Relaxed structures from a DFT study of these cases:
- dicarbonyl(methylcyclopentadienyl)(nitrosyl)molybdenum adsorbed on bare C54-TiSi2(001)
- the reaction Mo(MeCp)(CO)2(NO) → O* + C8H7MoNO2* (Mo(MeCp)(CO)2(NO) = dicarbonyl(methylcyclopentadienyl)(nitrosyl)molybdenum) on bare C54-TiSi2(001)
- the reaction Mo(MeCp)(CO)2(NO) → Mo(MeCp)(CO)2* + NO* (Mo(MeCp)(CO)2(NO) = dicarbonyl(methylcyclopentadienyl)(nitrosyl)molybdenum) on bare C54-TiSi2(001)

They can include metastable forms and reference structures, such as a clean host or a free molecule. Learned potentials proposed many of the starting structures, and made any amorphous part.

A slab (C8H7MoNO3Si64Ti32), relaxed in r2SCAN+rVV10 with the first 48 atoms held:
116
Lattice="12.5473 0 0 -1.763 12.492 0 0 0 27.5" pbc="T T F"
Si 4.962 0.254 6
Ti 2.242 0.781 6
Si 12.07 1.307 6
Si 9.447 1.816 6
Ti 6.727 2.342 6
Si 4.008 2.869 6
Si 1.384 3.377 6
Ti 11.212 3.904 6
Si 8.493 4.43 6
Si 5.869 4.939 6
Ti 3.15 5.465 6
Si 0.43 5.992 6
Si 10.354 6.5 6
Ti 7.634 7.027 6
Si 4.915 7.553 6
Si 2.292 8.062 6
Ti -0.428 8.588 6
Si 9.4 9.115 6
Si 6.776 9.623 6
Ti 4.057 10.15 6
Si 1.338 10.676 6
Si -1.286 11.184 6
Ti 8.542 11.711 6
Si 5.822 12.238 6
Ti 0 0 8.127
Si 9.828 0.527 8.127
Si 7.204 1.035 8.127
Ti 4.485 1.562 8.127
Si 1.765 2.088 8.127
Si 11.689 2.596 8.127
Ti 8.97 3.123 8.127
Si 6.25 3.65 8.127
Si 3.627 4.158 8.127
Ti 0.907 4.684 8.127
Si 10.735 5.211 8.127
Si 8.112 5.719 8.127
Ti 5.392 6.246 8.127
Si 2.673 6.773 8.127
Si 0.049 7.281 8.127
Ti 9.877 7.808 8.127
Si 7.158 8.334 8.127
Si 4.534 8.842 8.127
Ti 1.814 9.369 8.127
Si -0.905 9.896 8.127
Si 9.019 10.404 8.127
Ti 6.299 10.93 8.127
Si 3.58 11.457 8.127
Si 0.956 11.965 8.127
Ti 6.284 0.002 10.229
Si 8.048 2.081 10.23
Si 9.892 4.178 10.24
Si 1.833 5.735 10.241
Si 0.888 8.346 10.231
Si 3.555 0.506 10.282
Si 0.97 1.015 10.333
Ti 10.75 1.556 10.325
Si 5.421 2.582 10.309
Si -0.019 3.698 10.291
Ti 7.158 4.704 10.327
Si 4.466 5.217 10.296
Ti 11.651 6.244 10.293
Si 8.917 6.788 10.268
Si 6.316 7.318 10.262
Ti 3.612 7.816 10.262
Si 10.807 8.805 10.268
Ti 8.094 9.363 10.267
Si 5.353 9.925 10.283
Si 2.76 10.38 10.268
Ti -0.005 10.936 10.321
Si 9.854 11.456 10.27
Si 7.23 11.936 10.272
Ti 2.713 3.125 10.369
Si 10.162 3.033 12.342
Si 7.662 3.186 12.327
Ti 1.328 7.054 12.339
Si 0.501 9.491 12.311
Si 11.135 0.033 12.44
Ti 8.548 0.778 12.369
Si 5.83 1.266 12.388
Ti 0.407 2.446 12.42
Si 2.185 4.631 12.436
Ti 9.388 5.459 12.374
Si 6.631 6.208 12.384
Si 4.051 6.464 12.409
Si 8.565 8.02 12.402
Ti 5.803 8.652 12.416
Si 3.082 9.111 12.371
Ti 10.306 10.088 12.365
Si 7.586 10.67 12.411
Si 5.028 11.271 12.383
Si 3.282 1.741 12.546
Ti 4.97 3.903 12.514
Si 11.151 7.57 12.464
Ti 2.341 11.694 12.488
Si -0.735 12.312 12.577
Si -0.558 5.33 12.766
C 2.518 0.194 13.697
N 1.392 3.659 13.75
O -0.049 3.909 13.815
O 1.578 11.732 14.222
C 3.794 2.878 14.563
O 4.792 3.611 14.553
Mo 2.134 2.03 14.783
H 10.747 11.505 15.406
H -0.14 10.994 15.778
H 11.815 1.6 15.886
C -0.991 11.573 16.138
C 0.285 1.627 16.248
C 1.147 0.502 16.384
C 0.982 2.783 16.699
H 0.602 3.793 16.685
C 2.391 0.976 16.887
H 3.261 0.368 17.082
C 2.281 2.384 17.092
H -1.349 11.118 17.066
H 3.056 3.031 17.471

A slab (C8H7MoNO3Si64Ti32), relaxed in r2SCAN+rVV10 with the first 48 atoms held:
116
Lattice="12.5473 0 0 -1.763 12.492 0 0 0 27.5" pbc="T T F"
Si 4.962 0.254 6
Ti 2.242 0.781 6
Si 12.07 1.307 6
Si 9.447 1.816 6
Ti 6.727 2.342 6
Si 4.008 2.869 6
Si 1.384 3.377 6
Ti 11.212 3.904 6
Si 8.493 4.43 6
Si 5.869 4.939 6
Ti 3.15 5.465 6
Si 0.43 5.992 6
Si 10.354 6.5 6
Ti 7.634 7.027 6
Si 4.915 7.553 6
Si 2.292 8.062 6
Ti -0.428 8.588 6
Si 9.4 9.115 6
Si 6.776 9.623 6
Ti 4.057 10.15 6
Si 1.338 10.676 6
Si -1.286 11.184 6
Ti 8.542 11.711 6
Si 5.822 12.238 6
Ti 0 0 8.127
Si 9.828 0.527 8.127
Si 7.204 1.035 8.127
Ti 4.485 1.562 8.127
Si 1.765 2.088 8.127
Si 11.689 2.596 8.127
Ti 8.97 3.123 8.127
Si 6.25 3.65 8.127
Si 3.627 4.158 8.127
Ti 0.907 4.684 8.127
Si 10.735 5.211 8.127
Si 8.112 5.719 8.127
Ti 5.392 6.246 8.127
Si 2.673 6.773 8.127
Si 0.049 7.281 8.127
Ti 9.877 7.808 8.127
Si 7.158 8.334 8.127
Si 4.534 8.842 8.127
Ti 1.814 9.369 8.127
Si -0.905 9.896 8.127
Si 9.019 10.404 8.127
Ti 6.299 10.93 8.127
Si 3.58 11.457 8.127
Si 0.956 11.965 8.127
Si 5.429 2.585 10.249
Si 9.879 4.192 10.246
Si 4.422 5.244 10.216
Ti 8.101 9.369 10.24
Si 5.374 9.903 10.235
Si 3.596 0.546 10.322
Si 0.916 1.047 10.268
Ti 10.753 1.552 10.34
Si 7.999 2.111 10.304
Ti 2.686 3.109 10.288
Si -0.061 3.678 10.299
Ti 7.163 4.707 10.325
Si 1.852 5.697 10.289
Ti -0.876 6.23 10.253
Si 8.952 6.803 10.282
Si 6.344 7.295 10.258
Ti 3.624 7.801 10.299
Si 0.919 8.276 10.262
Si 10.854 8.784 10.281
Si 2.754 10.392 10.26
Ti 0.04 10.896 10.316
Si 9.884 11.417 10.251
Si 7.241 11.943 10.304
Ti 6.272 0.023 10.371
Si 3.235 9.241 12.335
Ti 8.482 0.798 12.427
Si 3.12 1.798 12.435
Si 10.219 3.089 12.35
Si 7.725 3.301 12.441
Ti 4.827 3.993 12.35
Si 2.03 4.281 12.421
Ti 9.419 5.524 12.409
Si 6.796 6.166 12.42
Si 4.366 6.554 12.431
Ti 1.489 6.97 12.436
Si 11.266 7.495 12.43
Si 8.591 8.142 12.409
Ti 5.92 8.643 12.37
Si 0.59 9.397 12.374
Ti 10.425 10.094 12.392
Si 5.242 11.085 12.351
Si -0.468 12.35 12.363
Si 9.49 12.49 12.371
Ti 0.323 2.307 12.49
Si -0.429 5.023 12.459
Si 7.762 10.588 12.469
Ti 2.24 11.628 12.487
Si 5.854 0.979 13.077
N 4.63 2.256 13.345
C 3.4 5.078 13.521
O 3.148 6.522 13.725
O 3.248 12.254 13.908
C 1.674 2.68 14.376
O 0.532 2.199 14.523
Mo 3.407 3.381 14.701
H 5.944 5.912 15.631
H 4.385 6.7 15.901
H 6.109 3.213 16.06
C 5.079 3.366 16.35
C 5.083 5.964 16.3
C 4.437 4.63 16.454
H 4.325 1.278 16.638
C 4.138 2.341 16.659
C 3.078 4.382 16.803
C 2.9 2.976 16.939
H 2.321 5.138 16.952
H 1.977 2.478 17.192
H 5.435 6.321 17.272

A slab (C8H7MoNO3Si64Ti32), relaxed in r2SCAN+rVV10 with the first 48 atoms held:
116
Lattice="12.5473 0 0 -1.763 12.492 0 0 0 27.5" pbc="T T F"
Si 4.962 0.254 6
Ti 2.242 0.781 6
Si 12.07 1.307 6
Si 9.447 1.816 6
Ti 6.727 2.342 6
Si 4.008 2.869 6
Si 1.384 3.377 6
Ti 11.212 3.904 6
Si 8.493 4.43 6
Si 5.869 4.939 6
Ti 3.15 5.465 6
Si 0.43 5.992 6
Si 10.354 6.5 6
Ti 7.634 7.027 6
Si 4.915 7.553 6
Si 2.292 8.062 6
Ti -0.428 8.588 6
Si 9.4 9.115 6
Si 6.776 9.623 6
Ti 4.057 10.15 6
Si 1.338 10.676 6
Si -1.286 11.184 6
Ti 8.542 11.711 6
Si 5.822 12.238 6
Ti 0 0 8.127
Si 9.828 0.527 8.127
Si 7.204 1.035 8.127
Ti 4.485 1.562 8.127
Si 1.765 2.088 8.127
Si 11.689 2.596 8.127
Ti 8.97 3.123 8.127
Si 6.25 3.65 8.127
Si 3.627 4.158 8.127
Ti 0.907 4.684 8.127
Si 10.735 5.211 8.127
Si 8.112 5.719 8.127
Ti 5.392 6.246 8.127
Si 2.673 6.773 8.127
Si 0.049 7.281 8.127
Ti 9.877 7.808 8.127
Si 7.158 8.334 8.127
Si 4.534 8.842 8.127
Ti 1.814 9.369 8.127
Si -0.905 9.896 8.127
Si 9.019 10.404 8.127
Ti 6.299 10.93 8.127
Si 3.58 11.457 8.127
Si 0.956 11.965 8.127
Si 8.052 2.071 10.243
Si 9.912 4.147 10.238
Si 8.941 6.761 10.248
Ti 3.621 7.803 10.238
Ti 6.249 0.022 10.318
Si 3.536 0.502 10.29
Si 0.962 1.006 10.323
Ti 10.797 1.548 10.317
Si 5.441 2.579 10.306
Ti 2.701 3.125 10.328
Si -0.009 3.662 10.304
Ti 7.183 4.695 10.328
Si 4.46 5.244 10.268
Si 1.842 5.722 10.25
Ti 11.665 6.232 10.258
Si 6.31 7.315 10.256
Si 0.895 8.318 10.253
Si 10.825 8.799 10.26
Ti 8.096 9.366 10.306
Si 5.323 9.954 10.293
Si 2.762 10.365 10.315
Ti 0.007 10.889 10.304
Si 9.848 11.462 10.262
Si 7.218 11.978 10.254
Si 10.305 3.011 12.35
Si 7.737 3.197 12.332
Si 2.178 4.576 12.334
Ti 10.186 10.039 12.329
Si 11.157 0.063 12.437
Ti 8.567 0.808 12.4
Si 3.326 1.87 12.397
Si -0.444 4.964 12.409
Ti 9.417 5.441 12.366
Si 6.7 6.209 12.359
Si 4.046 6.511 12.404
Ti 1.34 7.022 12.398
Si 11.173 7.529 12.421
Si 8.615 7.893 12.384
Ti 5.847 8.643 12.39
Si 3.115 8.941 12.433
Si 0.436 9.484 12.429
Si 7.504 10.793 12.362
Si -0.754 12.113 12.435
Ti 0.469 2.339 12.497
Ti 4.997 3.963 12.466
Si 5 11.235 12.508
Ti 2.174 11.644 12.457
Si 5.976 1.064 12.748
N 0.505 11.904 13.684
C 4.762 2.192 13.769
O 1.024 10.528 13.802
O 5.112 3.409 14.274
C 1.718 1.936 14.576
O 0.612 2.452 14.615
Mo 3.297 0.914 14.725
H 6.949 0.83 15.6
H 3.427 11.243 15.88
H 6.41 2.455 16.057
C 2.801 12.052 16.229
C 6.384 1.403 16.339
C 4.986 0.902 16.445
H 0.815 11.069 16.489
C 1.426 11.954 16.584
C 3.853 1.64 16.891
C 2.749 0.738 16.997
H 3.845 2.692 17.133
H 1.751 0.994 17.316
H 6.885 1.288 17.304

A slab (C8H7MoNO3Si64Ti32), relaxed in r2SCAN+rVV10 with the first 48 atoms held:
116
Lattice="12.5473 0 0 -1.763 12.492 0 0 0 27.5" pbc="T T F"
Si 4.962 0.254 6
Ti 2.242 0.781 6
Si 12.07 1.307 6
Si 9.447 1.816 6
Ti 6.727 2.342 6
Si 4.008 2.869 6
Si 1.384 3.377 6
Ti 11.212 3.904 6
Si 8.493 4.43 6
Si 5.869 4.939 6
Ti 3.15 5.465 6
Si 0.43 5.992 6
Si 10.354 6.5 6
Ti 7.634 7.027 6
Si 4.915 7.553 6
Si 2.292 8.062 6
Ti -0.428 8.588 6
Si 9.4 9.115 6
Si 6.776 9.623 6
Ti 4.057 10.15 6
Si 1.338 10.676 6
Si -1.286 11.184 6
Ti 8.542 11.711 6
Si 5.822 12.238 6
Ti 0 0 8.127
Si 9.828 0.527 8.127
Si 7.204 1.035 8.127
Ti 4.485 1.562 8.127
Si 1.765 2.088 8.127
Si 11.689 2.596 8.127
Ti 8.97 3.123 8.127
Si 6.25 3.65 8.127
Si 3.627 4.158 8.127
Ti 0.907 4.684 8.127
Si 10.735 5.211 8.127
Si 8.112 5.719 8.127
Ti 5.392 6.246 8.127
Si 2.673 6.773 8.127
Si 0.049 7.281 8.127
Ti 9.877 7.808 8.127
Si 7.158 8.334 8.127
Si 4.534 8.842 8.127
Ti 1.814 9.369 8.127
Si -0.905 9.896 8.127
Si 9.019 10.404 8.127
Ti 6.299 10.93 8.127
Si 3.58 11.457 8.127
Si 0.956 11.965 8.127
Ti 6.263 0.002 10.244
Si 4.501 5.162 10.248
Si 7.213 11.973 10.243
Si 3.526 0.574 10.292
Si 0.924 1.054 10.262
Ti 10.758 1.569 10.293
Si 8.053 2.077 10.264
Si 5.431 2.557 10.283
Ti 2.7 3.123 10.253
Si -0.036 3.667 10.261
Si 9.895 4.181 10.313
Ti 7.183 4.667 10.28
Si 1.865 5.652 10.265
Ti -0.839 6.235 10.301
Si 8.976 6.775 10.318
Si 6.296 7.295 10.267
Ti 3.587 7.815 10.344
Si 0.905 8.356 10.273
Si 10.771 8.828 10.295
Ti 8.075 9.379 10.296
Si 5.35 9.941 10.325
Si 2.74 10.462 10.256
Ti 0.017 10.939 10.303
Si 9.852 11.461 10.282
Si 6.725 6.078 12.308
Ti 1.582 7.037 12.307
Si 7.595 10.81 12.303
Si 11.312 0.18 12.389
Ti 8.57 0.775 12.399
Si 5.868 1.241 12.431
Ti 0.378 2.37 12.389
Si 10.278 2.963 12.397
Si 7.696 3.208 12.384
Ti 5.001 3.85 12.394
Si 4.196 6.276 12.359
Si -0.958 7.736 12.356
Si 3.091 9.369 12.385
Ti 10.343 10.145 12.433
Ti 2.215 11.792 12.416
Si -0.482 12.371 12.374
Si 3.101 1.933 12.45
Si 2.225 4.364 12.457
Si -0.363 4.911 12.492
Si 8.335 8.088 12.457
Ti 5.832 8.587 12.536
Si 0.621 9.583 12.467
Si 4.952 11.318 12.466
Ti 9.476 5.629 12.565
N 10.712 6.906 13.626
O 11.125 5.49 13.872
C 7.382 8.398 14.236
O 6.202 8.65 14.557
Mo 9.272 7.946 14.806
H 10.713 10.807 14.866
H 7.979 11.407 15.148
C 8.419 6.261 15.334
H -0.379 8.649 15.539
C 10.367 9.956 15.452
O 7.875 5.352 15.811
C 11.174 8.872 15.898
C 9.107 9.879 16.139
C 8.026 10.904 16.115
H 7.051 10.46 16.317
C 10.431 8.1 16.817
H 8.223 11.663 16.877
C 9.146 8.723 16.964
H 10.772 7.212 17.325
H 8.356 8.401 17.625

A slab (C8H7MoNO3Si64Ti32), relaxed in r2SCAN+rVV10 with the first 48 atoms held:
116
Lattice="12.5473 0 0 -1.763 12.492 0 0 0 27.5" pbc="T T F"
Si 4.962 0.254 6
Ti 2.242 0.781 6
Si 12.07 1.307 6
Si 9.447 1.816 6
Ti 6.727 2.342 6
Si 4.008 2.869 6
Si 1.384 3.377 6
Ti 11.212 3.904 6
Si 8.493 4.43 6
Si 5.869 4.939 6
Ti 3.15 5.465 6
Si 0.43 5.992 6
Si 10.354 6.5 6
Ti 7.634 7.027 6
Si 4.915 7.553 6
Si 2.292 8.062 6
Ti -0.428 8.588 6
Si 9.4 9.115 6
Si 6.776 9.623 6
Ti 4.057 10.15 6
Si 1.338 10.676 6
Si -1.286 11.184 6
Ti 8.542 11.711 6
Si 5.822 12.238 6
Ti 0 0 8.127
Si 9.828 0.527 8.127
Si 7.204 1.035 8.127
Ti 4.485 1.562 8.127
Si 1.765 2.088 8.127
Si 11.689 2.596 8.127
Ti 8.97 3.123 8.127
Si 6.25 3.65 8.127
Si 3.627 4.158 8.127
Ti 0.907 4.684 8.127
Si 10.735 5.211 8.127
Si 8.112 5.719 8.127
Ti 5.392 6.246 8.127
Si 2.673 6.773 8.127
Si 0.049 7.281 8.127
Ti 9.877 7.808 8.127
Si 7.158 8.334 8.127
Si 4.534 8.842 8.127
Ti 1.814 9.369 8.127
Si -0.905 9.896 8.127
Si 9.019 10.404 8.127
Ti 6.299 10.93 8.127
Si 3.58 11.457 8.127
Si 0.956 11.965 8.127
Si 0.911 1.04 10.24
Ti 2.692 3.126 10.239
Si 10.825 8.846 10.248
Ti 8.092 9.371 10.244
Si 9.854 11.45 10.234
Si 3.509 0.541 10.318
Ti 10.729 1.572 10.332
Si 7.988 2.101 10.326
Si 5.444 2.628 10.276
Si -0.017 3.651 10.258
Si 9.9 4.16 10.263
Ti 7.203 4.718 10.307
Si 4.448 5.231 10.321
Si 1.875 5.673 10.29
Ti 11.659 6.251 10.303
Si 8.927 6.82 10.264
Si 6.322 7.289 10.257
Ti 3.595 7.805 10.25
Si 0.902 8.301 10.26
Si 5.358 9.885 10.255
Si 2.75 10.39 10.296
Ti 0.032 10.915 10.318
Si 7.218 11.933 10.334
Ti 4.498 12.487 10.329
Si 11.21 0.078 12.334
Ti 9.55 5.581 12.327
Si 5.148 11.067 12.337
Si -0.492 12.389 12.332
Si 3.058 1.965 12.449
Ti 0.405 2.311 12.38
Si 8.015 3.45 12.416
Si -0.287 4.841 12.38
Si 4.097 6.616 12.427
Ti 1.373 6.965 12.401
Si 11.152 7.71 12.385
Si 8.582 8.117 12.43
Ti 5.869 8.569 12.407
Si 3.176 9.114 12.404
Si 0.545 9.402 12.378
Ti 10.383 10.178 12.373
Ti 8.521 0.784 12.535
Si 5.488 1.216 12.45
Si 10.409 3.094 12.459
Ti 5.018 3.873 12.49
Si 2.238 4.34 12.457
Si 6.711 6.074 12.45
Si 7.73 10.547 12.466
Ti 2.217 11.674 12.531
N 6.74 3.601 13.627
O 6.197 4.96 13.835
C 5.059 0.324 14.204
O 2.487 11.912 14.531
O 8.884 0.351 14.732
C 7.821 0.919 14.694
Mo 6.179 1.879 14.83
H 2.543 2.281 15.572
H 4.462 4.219 15.822
H 2.931 0.642 16.121
C 5.003 3.379 16.233
C 3.036 1.701 16.354
C 4.466 2.096 16.487
H 7.057 4.22 16.529
C 6.38 3.386 16.628
C 5.535 1.288 16.995
C 6.696 2.103 17.118
H 5.452 0.249 17.276
H 2.517 1.894 17.297
H 7.66 1.779 17.48

A slab (C8H7MoNO3Si64Ti32), relaxed in r2SCAN+rVV10 with the first 48 atoms held:
116
Lattice="12.5473 0 0 -1.763 12.492 0 0 0 27.5" pbc="T T F"
Si 4.962 0.254 6
Ti 2.242 0.781 6
Si 12.07 1.307 6
Si 9.447 1.816 6
Ti 6.727 2.342 6
Si 4.008 2.869 6
Si 1.384 3.377 6
Ti 11.212 3.904 6
Si 8.493 4.43 6
Si 5.869 4.939 6
Ti 3.15 5.465 6
Si 0.43 5.992 6
Si 10.354 6.5 6
Ti 7.634 7.027 6
Si 4.915 7.553 6
Si 2.292 8.062 6
Ti -0.428 8.588 6
Si 9.4 9.115 6
Si 6.776 9.623 6
Ti 4.057 10.15 6
Si 1.338 10.676 6
Si -1.286 11.184 6
Ti 8.542 11.711 6
Si 5.822 12.238 6
Ti 0 0 8.127
Si 9.828 0.527 8.127
Si 7.204 1.035 8.127
Ti 4.485 1.562 8.127
Si 1.765 2.088 8.127
Si 11.689 2.596 8.127
Ti 8.97 3.123 8.127
Si 6.25 3.65 8.127
Si 3.627 4.158 8.127
Ti 0.907 4.684 8.127
Si 10.735 5.211 8.127
Si 8.112 5.719 8.127
Ti 5.392 6.246 8.127
Si 2.673 6.773 8.127
Si 0.049 7.281 8.127
Ti 9.877 7.808 8.127
Si 7.158 8.334 8.127
Si 4.534 8.842 8.127
Ti 1.814 9.369 8.127
Si -0.905 9.896 8.127
Si 9.019 10.404 8.127
Ti 6.299 10.93 8.127
Si 3.58 11.457 8.127
Si 0.956 11.965 8.127
Ti 6.252 0.016 10.237
Ti 2.701 3.117 10.238
Si 4.497 5.161 10.235
Si 2.686 10.471 10.243
Si 7.229 11.966 10.242
Si 3.525 0.576 10.285
Si 0.911 1.055 10.269
Ti 10.761 1.556 10.323
Si 8.05 2.06 10.251
Si 5.43 2.554 10.28
Si -0.021 3.666 10.269
Si 9.904 4.165 10.26
Ti 7.181 4.683 10.328
Si 1.869 5.672 10.332
Ti -0.833 6.223 10.274
Si 8.953 6.843 10.33
Si 6.313 7.302 10.271
Ti 3.628 7.822 10.348
Si 0.904 8.302 10.302
Si 10.797 8.796 10.297
Ti 8.071 9.397 10.267
Si 5.346 9.974 10.274
Ti 0.017 10.937 10.322
Si 9.862 11.443 10.274
Si 4.154 6.252 12.32
Si 3.045 9.372 12.333
Si 7.319 10.704 12.325
Si 11.241 0.067 12.413
Ti 8.563 0.753 12.385
Si 5.82 1.23 12.434
Si 3.159 1.909 12.436
Ti 0.401 2.405 12.379
Si 10.263 3.006 12.373
Si 7.724 3.168 12.377
Ti 5.037 3.863 12.382
Si 2.298 4.292 12.449
Ti 9.324 5.464 12.398
Si 6.668 6.195 12.44
Si 11.401 7.507 12.428
Ti 5.662 8.616 12.352
Si 0.517 9.506 12.409
Ti 10.28 10.033 12.44
Ti 2.168 11.766 12.403
Si -0.553 12.41 12.396
Ti 1.482 6.999 12.541
Si 8.236 8.178 12.502
Si 4.847 11.349 12.48
Si -0.505 4.997 12.616
N 10.667 6.247 13.513
O 9.349 8.806 13.576
O 2.421 7.237 14.603
C 1.306 6.82 14.8
H -0.263 2.95 15.139
Mo -0.434 6.126 15.078
C -0.843 8.008 15.503
H 2.345 3.86 15.639
H 9.874 4.034 15.594
C -0.461 3.811 15.762
O -1.016 9.089 15.867
C 10.802 4.346 16.051
C 0.509 4.524 16.522
C 1.966 4.212 16.601
H 2.543 5.089 16.895
C 10.957 5.385 16.992
H 2.143 3.426 17.34
C -0.196 5.505 17.281
H 10.167 5.992 17.407
H 0.251 6.194 17.982

A slab (C8H7MoNO3Si64Ti32), relaxed in r2SCAN+rVV10 with the first 48 atoms held:
116
Lattice="12.5473 0 0 -1.763 12.492 0 0 0 27.5" pbc="T T F"
Si 4.962 0.254 6
Ti 2.242 0.781 6
Si 12.07 1.307 6
Si 9.447 1.816 6
Ti 6.727 2.342 6
Si 4.008 2.869 6
Si 1.384 3.377 6
Ti 11.212 3.904 6
Si 8.493 4.43 6
Si 5.869 4.939 6
Ti 3.15 5.465 6
Si 0.43 5.992 6
Si 10.354 6.5 6
Ti 7.634 7.027 6
Si 4.915 7.553 6
Si 2.292 8.062 6
Ti -0.428 8.588 6
Si 9.4 9.115 6
Si 6.776 9.623 6
Ti 4.057 10.15 6
Si 1.338 10.676 6
Si -1.286 11.184 6
Ti 8.542 11.711 6
Si 5.822 12.238 6
Ti 0 0 8.127
Si 9.828 0.527 8.127
Si 7.204 1.035 8.127
Ti 4.485 1.562 8.127
Si 1.765 2.088 8.127
Si 11.689 2.596 8.127
Ti 8.97 3.123 8.127
Si 6.25 3.65 8.127
Si 3.627 4.158 8.127
Ti 0.907 4.684 8.127
Si 10.735 5.211 8.127
Si 8.112 5.719 8.127
Ti 5.392 6.246 8.127
Si 2.673 6.773 8.127
Si 0.049 7.281 8.127
Ti 9.877 7.808 8.127
Si 7.158 8.334 8.127
Si 4.534 8.842 8.127
Ti 1.814 9.369 8.127
Si -0.905 9.896 8.127
Si 9.019 10.404 8.127
Ti 6.299 10.93 8.127
Si 3.58 11.457 8.127
Si 0.956 11.965 8.127
Ti 6.284 0.009 10.242
Si 8.916 6.801 10.243
Si 0.887 8.344 10.244
Si 3.583 0.482 10.291
Si 1.023 0.966 10.276
Ti 10.763 1.566 10.317
Si 8.037 2.094 10.251
Si 5.435 2.598 10.305
Ti 2.725 3.101 10.31
Si -0.037 3.698 10.265
Si 9.893 4.17 10.258
Ti 7.158 4.709 10.307
Si 4.458 5.238 10.331
Si 1.835 5.699 10.28
Ti -0.879 6.231 10.319
Si 6.295 7.319 10.275
Ti 3.596 7.818 10.257
Si 10.796 8.822 10.258
Ti 8.083 9.385 10.286
Si 5.342 9.931 10.289
Si 2.76 10.37 10.302
Ti 0.001 10.919 10.312
Si 9.841 11.472 10.273
Si 7.223 11.974 10.259
Ti 0.48 2.379 12.236
Si 7.68 3.235 12.345
Ti 9.336 5.458 12.329
Si 0.513 9.503 12.323
Si 11.197 0.123 12.439
Ti 8.543 0.797 12.402
Si 5.822 1.302 12.392
Si 10.13 2.927 12.38
Si 2.352 4.508 12.402
Si 6.632 6.171 12.384
Ti 1.28 7.041 12.372
Si 11.08 7.628 12.367
Si 8.515 7.945 12.374
Ti 5.819 8.649 12.432
Ti 10.273 10.106 12.364
Si 7.553 10.775 12.377
Si 5.003 11.255 12.396
Si 3.261 1.786 12.493
Si 3.999 6.612 12.486
Si 3.109 9.011 12.451
Ti 4.973 3.905 12.552
Ti 2.323 11.723 12.556
Si -0.698 12.286 12.555
Si -0.159 4.987 12.902
O 10.838 4.295 13.303
N 1.043 3.812 13.502
C 2.504 0.342 13.692
O 1.58 11.923 14.287
C 3.766 3.087 14.492
O 4.878 3.625 14.605
Mo 2.053 2.315 14.656
H 10.702 11.825 15.432
H 11.764 1.939 15.811
H -0.181 11.337 15.817
C 0.239 1.986 16.161
C -1.03 11.933 16.152
C 1.108 0.873 16.321
H 0.554 4.17 16.52
C 0.938 3.163 16.556
C 2.36 1.372 16.786
C 2.242 2.783 16.947
H 3.234 0.774 16.99
H -1.377 11.531 17.108
H 3.022 3.448 17.286

A slab (C8H7MoNO3Si64Ti32), relaxed in r2SCAN+rVV10 with the first 48 atoms held:
116
Lattice="12.5473 0 0 -1.763 12.492 0 0 0 27.5" pbc="T T F"
Si 4.962 0.254 6
Ti 2.242 0.781 6
Si 12.07 1.307 6
Si 9.447 1.816 6
Ti 6.727 2.342 6
Si 4.008 2.869 6
Si 1.384 3.377 6
Ti 11.212 3.904 6
Si 8.493 4.43 6
Si 5.869 4.939 6
Ti 3.15 5.465 6
Si 0.43 5.992 6
Si 10.354 6.5 6
Ti 7.634 7.027 6
Si 4.915 7.553 6
Si 2.292 8.062 6
Ti -0.428 8.588 6
Si 9.4 9.115 6
Si 6.776 9.623 6
Ti 4.057 10.15 6
Si 1.338 10.676 6
Si -1.286 11.184 6
Ti 8.542 11.711 6
Si 5.822 12.238 6
Ti 0 0 8.127
Si 9.828 0.527 8.127
Si 7.204 1.035 8.127
Ti 4.485 1.562 8.127
Si 1.765 2.088 8.127
Si 11.689 2.596 8.127
Ti 8.97 3.123 8.127
Si 6.25 3.65 8.127
Si 3.627 4.158 8.127
Ti 0.907 4.684 8.127
Si 10.735 5.211 8.127
Si 8.112 5.719 8.127
Ti 5.392 6.246 8.127
Si 2.673 6.773 8.127
Si 0.049 7.281 8.127
Ti 9.877 7.808 8.127
Si 7.158 8.334 8.127
Si 4.534 8.842 8.127
Ti 1.815 9.369 8.127
Si -0.905 9.896 8.127
Si 9.019 10.404 8.127
Ti 6.299 10.931 8.127
Si 3.58 11.457 8.127
Si 0.956 11.965 8.127
Si 8.058 2.052 10.246
Si 6.317 7.312 10.248
Si 10.794 8.85 10.246
Ti 8.081 9.371 10.248
Si 2.724 10.431 10.245
Ti 4.518 12.486 10.231
Si 3.56 0.559 10.254
Si 0.914 1.054 10.28
Ti 10.759 1.54 10.258
Si 5.426 2.553 10.328
Ti 2.658 3.126 10.33
Si -0.028 3.648 10.262
Si 9.859 4.168 10.288
Ti 7.184 4.692 10.331
Si 4.483 5.171 10.271
Ti 11.657 6.26 10.285
Si 8.933 6.806 10.313
Ti 3.609 7.817 10.315
Si 0.903 8.313 10.29
Si 5.358 9.937 10.28
Ti 0.025 10.945 10.308
Si 9.848 11.447 10.261
Si 7.253 11.933 10.282
Si 1.841 5.682 10.351
Si 10.268 2.882 12.33
Si -0.642 4.864 12.348
Si 4.069 6.331 12.341
Si 11.176 7.69 12.316
Si 3.118 9.317 12.347
Si 11.28 0.14 12.375
Ti 8.57 0.739 12.4
Ti 0.367 2.378 12.415
Si 7.761 3.159 12.36
Si 6.627 6.237 12.374
Si 8.528 8.125 12.429
Ti 5.8 8.644 12.384
Si 0.595 9.535 12.378
Ti 10.375 10.151 12.39
Si 7.64 10.622 12.415
Si 4.973 11.258 12.415
Ti 2.239 11.75 12.369
Si -0.491 12.385 12.399
Si 5.866 1.15 12.452
Si 3.29 1.75 12.454
Ti 5.142 3.933 12.536
Ti 1.41 7.009 12.51
Ti 9.426 5.483 12.561
Si 2.265 4.394 12.701
N 3.491 3.237 13.498
C 11.07 5.291 14.12
O 4.553 3.584 14.345
Mo 0.446 4.753 14.557
O 9.896 5.319 14.553
H 0.692 1.627 14.729
C 1.07 6.565 14.721
O 1.54 7.662 14.758
C 0.61 2.548 15.31
H 10.95 2.785 15.584
H 2.754 3.078 15.739
C 11.953 3.101 15.83
C 1.704 3.258 15.908
C -0.245 4.166 16.705
C 1.18 4.246 16.772
H 11.607 4.797 17.237
H 2.954 5.362 17.196
C 1.977 5.166 17.635
H 1.464 6.115 17.784
H 2.134 4.71 18.616
